Relaxed point defects in LaNb7O19 (P321)

Each is one defect in a periodic cell, named by the atoms that it adds and removes. Nearby atoms may have rearranged, and its site needn't be the most stable one. Unless it was free, the lattice is the bulk crystal's, which may come from another functional.

N in place of one O atom (La6NNb42O113, charge +2, atomic moments summing to 0.7 μB), loosely relaxed in r2SCAN:
162
Lattice="9.382 5.4167 0 0 10.8334 0 0 0 20.1104" pbc="T T T"
O 2.355 4.085 0.005
O 4.679 5.422 0.009
Nb 7.133 5.42 0.02
O 2.349 6.768 0.006
O 8.599 6.773 0.009
Nb 4.244 7.354 0.012
Nb 1.111 8.908 0.003
Nb 7.381 8.879 0.005
O 5.483 9.494 0.001
O 1.552 10.842 0.009
O 7.807 10.828 0.011
O 5.477 12.173 0.009
Nb 7.367 12.755 0.023
O 8.613 14.931 0.005
O 0.004 3.615 0.486
O 6.254 3.613 0.484
O 3.124 9.037 0.484
O 1.522 2.054 1.93
O 4.135 3.074 1.923
O 0.586 5.719 1.928
O 6.843 5.724 1.93
O 4.653 7.459 1.923
O 0.999 8.492 1.923
O 7.265 8.48 1.926
O 3.729 11.143 1.919
O 7.78 12.884 1.93
La 6.245 3.629 3.107
La 3.131 9.039 3.075
La 9.366 9.017 3.09
Nb 3.108 12.616 3.132
Nb 0.021 7.223 3.178
Nb 6.243 7.23 3.218
O 2.121 3.154 4.227
O 5.603 5.718 4.234
O 1.651 7.424 4.205
O 7.907 7.428 4.242
O 5.251 8.565 4.197
O 2.478 11.129 4.205
O 8.741 11.095 4.221
O 4.742 12.863 4.21
O 8.387 13.942 4.223
O 3.121 9.04 5.646
O 6.262 14.445 5.699
O 0.01 3.616 5.764
O 0.694 1.111 6.136
O 1.809 5.484 6.146
O 6.89 9.604 6.1
Nb 2.076 3.632 6.174
O 4.012 4.037 6.194
O 0.812 9.362 6.212
Nb 8.341 10.797 6.206
O 4.578 10.863 6.194
O 7.005 12.258 6.154
Nb 5.035 12.843 6.233
O 7.733 5.353 6.257
O 3.996 6.897 6.253
Nb 8.36 7.291 6.27
Nb 2.005 7.455 6.277
Nb 5.062 8.838 6.295
Nb 2.304 10.812 6.277
Nb 8.243 14.184 6.277
Nb 5.524 5.44 6.351
O 0.013 7.118 6.438
O 3.04 1.852 6.458
O 6.328 7.268 6.458
O 1.658 3.405 8.084
O 2.062 7.717 8.146
O 8.393 7.694 8.117
O 2.478 10.592 8.132
O 8.641 10.582 8.094
O 5.253 13.089 8.115
O 7.906 14.141 8.141
O 5.552 5.203 8.194
O 4.892 8.901 8.16
O 3.142 12.523 9.74
O 6.221 7.156 9.792
Nb 1.932 3.322 9.945
O 8.046 5.49 9.948
O 9.188 12.653 9.856
O 3.834 3.989 10.034
O 1.427 5.434 9.977
O 7.219 9.296 10.047
Nb 8.689 10.744 10.007
N 5.468 10.986 10.048
O 6.613 11.644 10.026
Nb 5.005 13.054 10.028
Nb 8.238 14.483 10.03
O 0.804 1.427 10.05
O 3.723 6.659 10.132
Nb 1.866 7.422 10.057
Nb 8.242 7.46 10.068
Nb 5.253 8.836 10.109
O 0.831 9.411 10.059
Nb 2.185 10.788 10.07
Nb 5.186 5.473 10.156
O 3.27 9.127 10.26
O 6.275 3.671 10.35
O 0.073 3.594 10.574
O 2.175 3.155 11.972
O 5.567 5.652 12.017
O 7.922 7.325 12.007
O 1.682 7.509 11.974
O 5.272 8.644 12.023
O 2.551 11.04 11.969
O 8.528 11.115 11.961
O 4.874 12.827 11.981
O 8.332 14.071 11.968
O 9.292 8.992 13.632
O 6.258 3.714 13.685
O 3.216 8.96 13.696
Nb 1.913 3.372 13.775
O 1.406 5.408 13.839
Nb 2.368 10.787 13.842
Nb 8.58 10.885 13.804
Nb 5.105 12.914 13.849
Nb 8.248 14.238 13.829
O 0.877 1.385 13.88
O 3.903 3.949 13.949
Nb 5.23 5.453 13.917
Nb 8.291 7.221 13.854
Nb 1.937 7.409 13.852
Nb 5.254 9.028 13.913
O 0.871 9.399 13.909
O 7.078 12.335 13.949
O 8.037 5.363 14.037
O 3.714 6.556 13.985
O 6.993 9.703 14.021
O 4.629 10.906 13.955
O 6.24 7.226 14.345
O 3.121 12.632 14.427
O 0.001 7.235 14.469
O 1.628 3.425 15.901
O 5.6 5.161 15.898
O 2.13 7.694 15.918
O 8.368 7.712 15.877
O 4.794 8.822 15.901
O 2.501 10.538 15.901
O 8.722 10.575 15.923
O 5.265 13.143 15.924
O 7.912 14.261 15.936
Nb 3.122 9.008 16.935
Nb 9.371 9.054 16.893
Nb 6.284 14.444 16.943
La 3.125 1.828 17.006
La 6.272 7.226 17.029
La 9.37 12.641 17.046
O 1 2.339 18.191
O 4.651 3.381 18.2
O 0.592 5.112 18.203
O 6.836 5.123 18.2
O 4.139 7.767 18.192
O 1.534 8.802 18.198
O 7.793 8.78 18.198
O 3.721 10.537 18.187
O 7.249 13.177 18.208
O 3.129 1.81 19.638
O 6.253 7.223 19.637
O 9.379 12.647 19.638
Nb 1.112 1.946 20.081
Nb 4.249 3.48 20.105
Nb 0.89 5.418 20.108
Nb 4.019 10.827 20.085

One interstitial Li atom (La6LiNb42O114, charge +1), loosely relaxed in r2SCAN:
163
Lattice="9.382 5.4167 0 0 10.8334 0 0 0 20.1104" pbc="T T T"
Nb 1.146 1.95 0.024
Nb 4.252 3.488 0.002
O 2.355 4.078 0.005
Nb 0.884 5.426 0.002
O 4.667 5.428 0.001
Nb 7.174 5.438 0.001
O 2.344 6.769 0.008
Nb 7.375 8.9 0.015
O 7.811 10.835 0
O 8.633 14.951 0.002
O 0.011 3.619 0.494
O 6.267 3.636 0.467
O 3.119 9.03 0.481
O 1.569 2.021 1.919
O 4.144 3.088 1.916
O 0.603 5.718 1.938
O 6.861 5.776 1.902
O 4.651 7.484 1.918
O 0.981 8.48 1.913
O 7.263 8.54 1.926
O 3.739 11.124 1.913
O 7.759 12.872 1.91
La 6.261 3.68 3.032
La 0.059 3.604 3.083
La 3.089 9.024 3.069
Nb 6.235 7.26 3.188
Nb 3.206 12.621 3.221
Nb 9.354 12.648 3.178
O 8.532 11.119 4.136
O 4.949 12.694 4.095
O 2.216 3.131 4.172
O 5.572 5.741 4.166
O 1.639 7.405 4.202
O 7.905 7.432 4.167
O 5.28 8.677 4.166
O 2.494 11.091 4.203
O 8.376 14.002 4.151
Li 6.452 11.226 4.471
O 0.028 3.614 5.646
O 6.24 3.634 5.618
O 3.143 9.028 5.733
O 4.989 10.918 6.027
O 1.468 5.364 6.147
O 7.149 9.473 6.102
O 0.622 9.613 6.073
O 7.124 12.3 6.091
O 0.771 1.455 6.161
O 3.965 3.933 6.193
O 7.696 5.459 6.174
O 3.822 6.534 6.152
Nb 2.102 7.289 6.234
Nb 8.17 7.458 6.244
Nb 5.164 9.058 6.243
Nb 1.985 3.345 6.304
Nb 5.449 5.406 6.272
Nb 2.081 10.794 6.255
Nb 8.688 10.851 6.306
Nb 8.184 14.26 6.253
O 0.064 7.268 6.354
O 6.163 7.292 6.38
O 3.164 12.534 6.373
Nb 5.119 12.922 6.355
O 1.712 3.424 8.102
O 5.602 5.143 8.095
O 2.061 7.664 8.079
O 8.35 7.719 8.075
O 4.809 8.915 8.066
O 2.401 10.587 8.069
O 8.677 10.662 8.137
O 5.316 13.023 8.146
O 7.987 14.228 8.107
O 3.129 1.831 9.608
O 6.26 7.2 9.66
O 9.354 12.63 9.814
O 1.807 5.376 10.017
O 4 6.817 10.029
Nb 2.007 7.245 9.998
Nb 8.242 7.507 10.04
Nb 5.027 8.758 10.022
O 7.009 9.369 10.038
O 0.75 9.677 10.036
Nb 8.383 14.433 10.04
O 0.817 1.485 10.061
Nb 1.979 3.395 10.143
O 3.997 3.987 10.11
Nb 5.505 5.365 10.066
O 7.784 5.486 10.061
O 4.531 10.815 10.093
Nb 2.37 10.866 10.07
Nb 8.327 10.884 10.097
O 6.822 11.967 10.16
Nb 5.033 12.846 10.186
O 3.05 8.977 10.311
O 9.38 9.136 10.335
O 6.342 14.386 10.31
O 2.13 3.169 12.04
O 5.619 5.678 11.99
O 1.704 7.439 11.962
O 7.928 7.45 11.987
O 5.238 8.608 11.982
O 2.424 11.106 12.008
O 8.751 11.067 12.002
O 8.344 14.012 11.977
O 4.751 12.853 12.066
O 0.088 3.551 13.706
O 6.167 3.581 13.685
O 3.138 9.135 13.691
Nb 5.458 5.471 13.843
Nb 8.19 7.414 13.83
Nb 1.97 7.51 13.795
Nb 5.129 8.819 13.824
Nb 8.633 10.791 13.845
Nb 8.17 14.224 13.816
Nb 2.123 3.611 13.912
O 7.684 5.4 13.921
O 1.499 5.492 13.934
O 3.96 6.908 13.901
O 0.773 9.376 13.92
O 7.128 9.397 13.92
Nb 2.105 10.892 13.863
O 7.132 12.231 13.933
Nb 5.181 12.645 13.929
O 0.597 1.161 13.986
O 3.864 4.296 14.005
O 4.918 10.788 13.994
O 3.121 1.811 14.376
O 0.004 7.226 14.424
O 6.26 7.239 14.485
O 1.679 3.423 15.9
O 5.595 5.16 15.932
O 2.145 7.709 15.906
O 8.397 7.696 15.934
O 4.793 8.856 15.933
O 8.755 10.548 15.919
O 2.464 10.574 15.892
O 5.246 13.123 15.904
O 7.887 14.255 15.912
Nb 6.26 3.655 16.931
Nb 3.139 9.033 16.896
Nb 9.38 9.01 16.941
La 0.01 7.227 17.01
La 6.253 7.249 17.045
La 3.125 12.636 17.027
O 1.023 2.357 18.192
O 4.664 3.379 18.191
O 0.6 5.123 18.205
O 6.863 5.131 18.194
O 4.118 7.764 18.197
O 1.526 8.797 18.189
O 7.794 8.809 18.198
O 3.71 10.537 18.186
O 7.264 13.189 18.191
O 3.143 1.816 19.628
O 6.259 7.236 19.63
O 9.375 12.649 19.641
O 8.617 6.793 20.106
Nb 4.239 7.352 20.103
Nb 1.124 8.896 20.091
O 5.482 9.506 20.096
O 1.574 10.844 20.105
Nb 4.004 10.829 20.101
O 5.476 12.183 20.108
Nb 7.356 12.764 20.094
